Relaxed structures from a DFT study of the reaction Cl* + H* → HCl(g) (recombinative desorption; both atoms leave one Si atom) with both atoms from the first of two neighbouring top atoms that aren't dimerised (SiH-Cl and GeH-H) on otherwise H-covered Si(001)-2×1

They can include metastable forms and reference structures, such as a clean host or a free molecule. Learned potentials proposed many of the starting structures, and made any amorphous part.

A slab (ClGeH49Si111), relaxed in r2SCAN+rVV10 with the first 64 atoms held:
162
Lattice="15.3748 0 0 0 15.3748 0 0 0 25" pbc="T T F"
H 1.922 0.789 6
H 5.766 0.789 6
H 9.609 0.789 6
H 13.453 0.789 6
H 1.922 3.055 6
H 5.766 3.055 6
H 9.609 3.055 6
H 13.453 3.055 6
H 1.922 4.633 6
H 5.766 4.633 6
H 9.609 4.633 6
H 13.453 4.633 6
H 1.922 6.899 6
H 5.766 6.899 6
H 9.609 6.899 6
H 13.453 6.899 6
H 1.922 8.476 6
H 5.766 8.476 6
H 9.609 8.476 6
H 13.453 8.476 6
H 1.922 10.742 6
H 5.766 10.742 6
H 9.609 10.742 6
H 13.453 10.742 6
H 1.922 12.32 6
H 5.766 12.32 6
H 9.609 12.32 6
H 13.453 12.32 6
H 1.922 14.586 6
H 5.766 14.586 6
H 9.609 14.586 6
H 13.453 14.586 6
Si 1.922 1.922 6.968
Si 5.766 1.922 6.968
Si 9.609 1.922 6.968
Si 13.453 1.922 6.968
Si 1.922 5.766 6.968
Si 5.766 5.766 6.968
Si 9.609 5.766 6.968
Si 13.453 5.766 6.968
Si 1.922 9.609 6.968
Si 5.766 9.609 6.968
Si 9.609 9.609 6.968
Si 13.453 9.609 6.968
Si 1.922 13.453 6.968
Si 5.766 13.453 6.968
Si 9.609 13.453 6.968
Si 13.453 13.453 6.968
Si 0 1.922 8.327
Si 3.844 1.922 8.327
Si 7.687 1.922 8.327
Si 11.531 1.922 8.327
Si 0 5.766 8.327
Si 3.844 5.766 8.327
Si 7.687 5.766 8.327
Si 11.531 5.766 8.327
Si 0 9.609 8.327
Si 3.844 9.609 8.327
Si 7.687 9.609 8.327
Si 11.531 9.609 8.327
Si 0 13.453 8.327
Si 3.844 13.453 8.327
Si 7.687 13.453 8.327
Si 11.531 13.453 8.327
Si 3.878 0 9.685
Si 7.654 0 9.684
Si 11.564 0 9.684
Si 15.342 0 9.684
Si 3.87 3.84 9.675
Si 7.667 3.847 9.692
Si 11.551 3.848 9.693
Si 15.348 3.839 9.674
Si 3.876 7.687 9.684
Si 7.653 7.687 9.687
Si 11.566 7.687 9.686
Si 15.342 7.687 9.683
Si 3.87 11.535 9.675
Si 7.667 11.527 9.693
Si 11.551 11.527 9.693
Si 15.348 11.536 9.673
Si 1.922 0 10.957
Si 9.609 0 10.958
Si 1.921 3.841 10.955
Si 9.607 3.879 11.006
Si 1.921 7.687 10.957
Si 9.61 7.687 10.961
Si 1.921 11.534 10.955
Si 9.608 11.496 11.007
Si 5.767 0 11.129
Si 13.453 0 11.126
Si 5.758 3.827 11.102
Si 13.462 3.826 11.1
Si 5.764 7.688 11.127
Si 13.456 7.687 11.125
Si 5.758 11.548 11.103
Si 13.462 11.549 11.1
Si 1.922 1.921 12.273
Si 9.609 1.925 12.278
Si 1.92 5.762 12.269
Si 9.615 5.824 12.345
Si 1.92 9.612 12.269
Si 9.615 9.551 12.345
Si 1.922 13.453 12.273
Si 9.609 13.45 12.278
Si 5.765 1.922 12.528
Si 13.454 1.921 12.525
Si 5.75 5.735 12.496
Si 13.47 5.733 12.49
Si 5.75 9.64 12.496
Si 13.471 9.642 12.489
Si 5.765 13.452 12.528
Si 13.454 13.454 12.525
Si 0.109 1.922 13.766
Si 3.733 1.923 13.767
Si 7.798 1.923 13.771
Si 11.422 1.918 13.768
Si 7.752 5.743 13.779
Si 11.482 5.738 13.769
Si 0.105 5.759 13.757
Si 3.732 5.761 13.758
Si 0.105 9.615 13.756
Si 3.732 9.613 13.759
Si 7.752 9.632 13.781
Si 11.481 9.637 13.769
Si 0.11 13.453 13.766
Si 3.733 13.452 13.767
Si 7.798 13.452 13.771
Si 11.423 13.458 13.768
Si 0.717 0 14.985
Si 3.126 0 14.986
Si 8.405 0 14.991
Si 10.814 0.001 14.99
Si 0.716 3.845 14.985
Si 3.124 3.845 14.985
Si 8.408 3.836 15.008
Si 10.822 3.835 14.995
Si 0.71 7.687 14.968
Si 3.114 7.687 14.969
Si 7.358 7.687 15.043
Si 0.716 11.53 14.984
Si 3.124 11.529 14.985
Si 8.408 11.539 15.009
Si 10.823 11.54 14.995
Ge 11.657 7.688 15.125
H 5.882 7.687 15.25
H 13.063 7.688 15.743
H 10.657 7.689 16.274
H 0.181 -0.001 16.378
H 3.661 0.001 16.379
H 7.87 -0.001 16.385
H 11.352 0.001 16.383
H 0.177 3.846 16.378
H 3.661 3.848 16.378
H 7.877 3.826 16.402
H 11.355 3.828 16.389
H 0.192 7.687 16.367
H 3.623 7.688 16.371
H 0.178 11.527 16.376
H 3.661 11.527 16.378
H 7.877 11.55 16.403
H 11.356 11.547 16.389
Cl 8.096 7.686 16.982

A slab (GeH48Si111), relaxed in r2SCAN+rVV10 with the first 64 atoms held:
160
Lattice="15.3748 0 0 0 15.3748 0 0 0 25" pbc="T T F"
H 1.922 0.789 6
H 5.766 0.789 6
H 9.609 0.789 6
H 13.453 0.789 6
H 1.922 3.055 6
H 5.766 3.055 6
H 9.609 3.055 6
H 13.453 3.055 6
H 1.922 4.633 6
H 5.766 4.633 6
H 9.609 4.633 6
H 13.453 4.633 6
H 1.922 6.899 6
H 5.766 6.899 6
H 9.609 6.899 6
H 13.453 6.899 6
H 1.922 8.476 6
H 5.766 8.476 6
H 9.609 8.476 6
H 13.453 8.476 6
H 1.922 10.742 6
H 5.766 10.742 6
H 9.609 10.742 6
H 13.453 10.742 6
H 1.922 12.32 6
H 5.766 12.32 6
H 9.609 12.32 6
H 13.453 12.32 6
H 1.922 14.586 6
H 5.766 14.586 6
H 9.609 14.586 6
H 13.453 14.586 6
Si 1.922 1.922 6.968
Si 5.766 1.922 6.968
Si 9.609 1.922 6.968
Si 13.453 1.922 6.968
Si 1.922 5.766 6.968
Si 5.766 5.766 6.968
Si 9.609 5.766 6.968
Si 13.453 5.766 6.968
Si 1.922 9.609 6.968
Si 5.766 9.609 6.968
Si 9.609 9.609 6.968
Si 13.453 9.609 6.968
Si 1.922 13.453 6.968
Si 5.766 13.453 6.968
Si 9.609 13.453 6.968
Si 13.453 13.453 6.968
Si 0 1.922 8.327
Si 3.844 1.922 8.327
Si 7.687 1.922 8.327
Si 11.531 1.922 8.327
Si 0 5.766 8.327
Si 3.844 5.766 8.327
Si 7.687 5.766 8.327
Si 11.531 5.766 8.327
Si 0 9.609 8.327
Si 3.844 9.609 8.327
Si 7.687 9.609 8.327
Si 11.531 9.609 8.327
Si 0 13.453 8.327
Si 3.844 13.453 8.327
Si 7.687 13.453 8.327
Si 11.531 13.453 8.327
Si 3.876 0 9.683
Si 7.652 0 9.683
Si 11.562 0 9.685
Si 15.341 0 9.685
Si 3.878 3.844 9.684
Si 7.656 3.844 9.686
Si 11.558 3.845 9.686
Si 15.346 3.842 9.681
Si 3.879 7.687 9.683
Si 7.653 7.687 9.684
Si 11.566 7.687 9.68
Si 15.344 7.687 9.685
Si 3.878 11.531 9.684
Si 7.656 11.531 9.686
Si 11.558 11.53 9.686
Si 15.346 11.532 9.681
Si 1.921 0 10.958
Si 9.606 0 10.957
Si 1.924 3.843 10.958
Si 9.606 3.852 10.97
Si 1.924 7.687 10.958
Si 9.614 7.687 10.952
Si 1.924 11.532 10.958
Si 9.606 11.523 10.97
Si 5.764 0 11.125
Si 13.451 0 11.127
Si 5.766 3.844 11.126
Si 13.455 3.833 11.117
Si 5.765 7.687 11.128
Si 13.451 7.687 11.123
Si 5.766 11.531 11.127
Si 13.455 11.541 11.116
Si 1.921 1.921 12.274
Si 9.602 1.922 12.274
Si 1.926 5.765 12.273
Si 9.589 5.785 12.285
Si 1.926 9.61 12.273
Si 9.589 9.59 12.285
Si 1.921 13.453 12.274
Si 9.602 13.453 12.274
Si 5.765 1.921 12.526
Si 13.451 1.92 12.531
Si 5.777 5.764 12.528
Si 13.467 5.756 12.512
Si 5.777 9.611 12.528
Si 13.467 9.619 12.512
Si 5.765 13.454 12.525
Si 13.451 13.454 12.531
Si 11.426 5.697 13.737
Si 11.426 9.679 13.737
Si 0.109 1.921 13.768
Si 3.734 1.922 13.767
Si 7.792 1.927 13.77
Si 11.415 1.913 13.766
Si 0.114 5.762 13.767
Si 3.741 5.765 13.764
Si 7.794 5.828 13.794
Si 7.795 9.546 13.794
Si 0.114 9.612 13.767
Si 3.741 9.61 13.764
Si 7.792 13.448 13.769
Si 0.109 13.453 13.768
Si 3.734 13.453 13.767
Si 11.415 13.461 13.766
Si 0.718 0 14.988
Si 3.126 0 14.986
Si 8.396 0 14.987
Si 10.804 0 14.99
Si 0.721 3.842 14.988
Si 3.13 3.845 14.986
Si 10.789 3.818 14.996
Si 8.379 3.864 14.977
Si 0.719 7.687 14.983
Si 3.13 7.687 14.984
Ge 11.121 7.688 15.002
Si 0.721 11.533 14.988
Si 3.13 11.53 14.986
Si 8.379 11.51 14.977
Si 10.788 11.557 14.997
Si 7.874 7.688 15.29
H 9.511 7.69 15.637
H 0.182 -0.001 16.381
H 3.661 0 16.38
H 7.863 0 16.382
H 11.345 0.001 16.382
H 0.184 3.846 16.381
H 3.664 3.845 16.38
H 7.86 3.846 16.377
H 11.342 3.843 16.382
H 0.18 7.687 16.376
H 3.661 7.688 16.379
H 11.747 7.688 16.408
H 0.184 11.529 16.381
H 3.664 11.531 16.38
H 7.86 11.528 16.377
H 11.342 11.532 16.383
